Relaxed structures from a DFT study of the aqueous cleavage of the Si-C bond of Si(OH)3-CH2Cl (a cluster model of a low-k film, as made or after a plasma) by HF2⁻; 3 further explicit waters

They can include metastable forms and fragments. Learned potentials proposed many of the starting structures.

The reactants' complex (1 C, 1 Cl, 2 F, 12 H, 6 O and 1 Si atoms, charge -1, singlet), relaxed in B3LYP-D4 in a continuum of water:
23
pbc="F F F"
O -1.036 1.52 -0.931
Si -0.456 0.149 -1.618
O 1.182 0.134 -1.624
O -1.085 -1.193 -0.914
C -1.057 0.065 -3.386
Cl -0.463 1.456 -4.398
F -1.144 1.024 2.872
F 0.047 2.274 1.354
O -0.886 -1.41 1.788
O 1.864 -1.584 1.995
O 2.27 0.848 0.724
H -0.633 1.851 -0.088
H 1.653 0.4 -0.784
H -1.047 -1.287 0.072
H -2.154 0.09 -3.434
H -0.713 -0.853 -3.882
H -0.587 1.626 2.177
H -1.457 -2.06 2.227
H -1.062 -0.547 2.236
H 2.178 -2.293 1.414
H 0.88 -1.624 1.935
H 2.176 0 1.221
H 1.531 1.413 1.045

The products' complex (1 C, 1 Cl, 2 F, 12 H, 6 O and 1 Si atoms, charge -1, singlet), relaxed in B3LYP-D4 in a continuum of water:
23
pbc="F F F"
O -0.096 -0.817 1.546
Si -1.192 -1.464 0.562
O -1.023 -3.089 0.513
O -1.227 -0.877 -0.943
C 2.269 -1.559 -1.114
Cl 2.174 -3.265 -0.509
F 0.339 1.62 1.791
F -2.662 -1.281 1.214
O -2.036 2.449 1.101
O 1.448 2.165 -0.502
O -1.129 1.709 -1.416
H 0.075 0.185 1.634
H 1.098 1.953 0.407
H 1.603 -1.473 -1.979
H 1.947 -0.9 -0.301
H 3.31 -1.367 -1.393
H -1.183 0.112 -1.128
H -1.151 2.145 1.443
H -2.674 1.805 1.443
H -0.167 -3.425 0.197
H 2.035 1.427 -0.725
H -0.178 1.908 -1.239
H -1.581 2.039 -0.603

An intermediate (1 C, 1 Cl, 2 F, 12 H, 6 O and 1 Si atoms, charge -1, singlet), relaxed in B3LYP-D4 in a continuum of water:
23
pbc="F F F"
O 0.669 0.72 1.153
Si -0.865 0.726 0.448
O -1.177 -0.871 1.214
O -1.093 0.054 -1.084
C -2.343 1.612 1.261
Cl -3.721 0.589 1.888
F -0.444 2.253 -0.257
F 0.138 -2.845 0.992
O 2.962 -0.995 -2.043
O 0.445 -2.178 -1.701
O 2.867 1.27 -0.377
H 0.849 -0.036 1.731
H -2.112 -1.114 1.289
H -0.993 0.7 -1.799
H -2.804 2.303 0.545
H -1.996 2.203 2.121
H -0.443 -1.975 1.093
H 2.928 -0.195 -1.473
H 2.084 -1.423 -1.923
H -0.131 -1.39 -1.561
H 0.447 -2.6 -0.82
H 2.666 2.071 -0.884
H 2.066 1.119 0.184
